Relaxed surfaces of MgSiAlGaN4 (I-4)

Miller indices refer to the conventional cell with roughly a = 4.5 Å, c = 8.4 Å. A slab's termination, or an adsorbate's site, needn't be the most stable one. Unless it was free, the lattice is the bulk crystal's, which may come from another functional.

A (110) slab (4 Al, 4 Ga, 4 Mg, 16 N and 4 Si atoms), relaxed in r2SCAN with the first 16 atoms held:
32
Lattice="5.2968 0 0 -1.4753 5.0872 0 0 0 25.6814" pbc="T T F"
N 1.903 0.791 10.341
Mg 0 0 10.383
Si 1.911 2.544 10.383
N 3.591 3.039 10.425
N 1.049 3.138 11.789
Ga 2.648 0 11.974
Al -0.738 2.544 11.974
N 4.486 0.662 12.159
N 3.813 3.335 13.523
Si 0 0 13.564
N 1.681 0.496 13.606
Mg 1.911 2.544 13.564
N 4.436 0.595 14.97
Al 2.648 0 15.155
Ga -0.738 2.544 15.155
N 1.1 3.205 15.34
Mg 1.948 2.506 7.213
N 3.76 3.32 7.19
N 1.673 0.536 7.269
Si -1.278 4.925 7.486
N 4.414 0.613 8.566
Al 2.645 0.001 8.759
Ga -0.733 2.538 8.769
N 1.095 3.208 8.969
N 1.88 0.799 16.702
Si 1.898 2.544 16.772
N 3.573 3.054 16.797
Mg -1.451 5.069 16.804
Al -0.635 2.396 18.164
N 1.018 3.163 18.153
Ga 1.367 5.013 18.163
N 4.445 0.677 18.543

A (100) slab (5 Al, 5 Ga, 5 Mg, 20 N and 5 Si atoms), relaxed in r2SCAN:
40
Lattice="4.4991 0 0 0 8.4701 0 0 0 25.7703" pbc="T T F"
Mg 1.952 5.472 6.753
N 3.938 4.938 6.982
N 1.234 7.201 7.397
Ga 3.93 3.621 8.203
Al 4.485 6.24 8.353
Si 2.015 8.088 8.558
N 1.389 0.915 9.338
N 3.276 7.231 9.333
N 0.901 5.106 9.575
N 3.463 3.081 9.801
Mg 4.48 8.44 10.55
Al 2.222 1.971 10.588
Ga 2.229 6.129 10.638
Si 0.026 4.113 10.717
N 1.036 3.038 11.625
N 3.537 5.163 11.706
N 3.21 0.915 11.854
N 1.225 7.312 11.876
Ga 0 1.956 12.885
Mg 2.25 4.075 12.885
Al 0 6.285 12.885
Si 2.25 8.341 12.885
N 1.289 0.915 13.917
N 3.274 7.312 13.894
N 3.463 3.038 14.146
N 0.962 5.163 14.064
Si 4.473 4.113 15.053
Ga 2.27 6.129 15.133
Al 2.277 1.971 15.183
Mg 0.02 8.44 15.221
N 1.036 3.081 15.969
N 3.598 5.106 16.195
N 3.11 0.915 16.433
N 1.223 7.231 16.437
Si 2.484 8.088 17.212
Al 0.015 6.24 17.417
Ga 0.569 3.621 17.567
N 3.265 7.201 18.374
N 0.561 4.938 18.788
Mg 2.547 5.472 19.017

A (102) slab (7 Al, 7 Ga, 7 Mg, 28 N and 7 Si atoms), relaxed in r2SCAN with the first 24 atoms held:
56
Lattice="4.4991 0 0 0 12.3576 0 0 0 23.791" pbc="T T F"
N 1.024 1.484 10.244
Si 0 2.903 10.344
Al 0 5.992 10.344
Mg 0 9.082 10.344
N 1.285 10.691 10.266
Ga 0 12.171 10.344
N 0.964 4.365 10.404
N 1.226 7.429 10.463
N 3.535 2.874 11.807
N 3.273 6.024 11.786
Mg 2.25 1.265 11.886
Ga 2.25 4.354 11.886
Si 2.25 7.444 11.886
N 3.214 8.906 11.946
Al 2.25 10.533 11.886
N 3.476 11.97 12.005
N 1.285 7.415 13.349
N 1.024 10.565 13.328
Al 0 2.716 13.428
Mg 0 5.805 13.428
Ga 0 8.895 13.428
Si 0 11.984 13.428
N 0.964 1.089 13.488
N 1.226 4.153 13.547
N 0.878 4.724 7.13
N 1.277 1.579 7.182
N 0.941 7.607 7.319
Mg 0.119 12.337 7.254
Ga 0.209 3.009 7.435
N 1.189 10.674 7.383
Si 0.177 6.141 7.532
Al 0.176 9.237 7.494
Al 2.237 1.429 8.743
Mg 2.25 4.497 8.708
N 3.47 6.158 8.735
N 3.26 9.288 8.675
Si 2.22 10.745 8.743
Ga 2.259 7.659 8.789
N 3.227 12.171 8.813
N 3.454 2.891 8.925
N 3.285 2.758 14.923
N 3.513 11.954 14.89
Ga 2.228 1.107 15.042
Si 2.228 4.143 15.023
Al 2.255 7.234 14.991
N 3.204 5.637 15.053
N 3.416 8.683 15.081
Mg 2.253 10.384 15.062
Si 0.172 8.749 16.227
Ga 0.18 5.638 16.263
Al 0.195 11.857 16.333
N 1.236 4.168 16.425
N 1.008 7.315 16.403
Mg 0.121 2.534 16.534
N 1.224 0.897 16.637
N 0.831 10.19 16.597

A (101) slab (6 Al, 6 Ga, 6 Mg, 24 N and 6 Si atoms), relaxed in r2SCAN with the first 18 atoms held:
48
Lattice="5.2968 0 0 -1.4753 8.1464 0 0 0 26.2401" pbc="T T F"
Mg 3.386 0.896 11.133
Mg 0 4.97 11.133
N 1.483 0.435 11.778
N 3.394 4.508 11.778
Al 0.738 2.139 12.127
Al 2.648 6.212 12.127
N 4.247 1.912 12.707
N 0.861 5.985 12.707
Si 3.386 3.381 13.12
Si 0 7.454 13.12
N 1.706 3.039 13.481
N 3.616 7.112 13.481
Ga 4.124 0.55 14.113
Ga 0.738 4.624 14.113
N 4.197 4.066 14.515
N 0.811 8.139 14.515
Mg 1.475 1.793 15.107
Mg 3.386 5.866 15.107
Mg 4.978 1.033 7.195
N -0.076 3.313 7.706
N 2.042 7.89 7.772
Al -0.68 4.953 8.244
Al 2.596 1.093 8.508
N 2.858 5.135 8.664
N 0.836 1.002 8.826
Si 1.994 6.595 8.976
Si 0.001 2.514 9.205
N 0.284 6.176 9.339
N 3.586 2.18 9.591
Ga 2.617 3.817 10.074
Ga -0.763 7.692 10.119
N 2.701 7.228 10.515
N 0.816 3.205 10.563
N 1.471 5.403 15.725
N 4.9 1.318 15.803
Al 4.111 3.015 16.139
Al 0.774 7.101 16.071
N 2.281 2.91 16.734
N -1.011 6.818 16.714
Si 4.953 0.188 17.213
Si 1.316 4.367 17.172
N 1.758 8.097 17.44
N -0.333 3.976 17.463
Ga 2.064 1.448 17.876
Ga 3.74 5.332 17.862
N 1.994 5.254 18.485
N 0.653 0.539 18.592
Mg 0.833 6.972 18.803
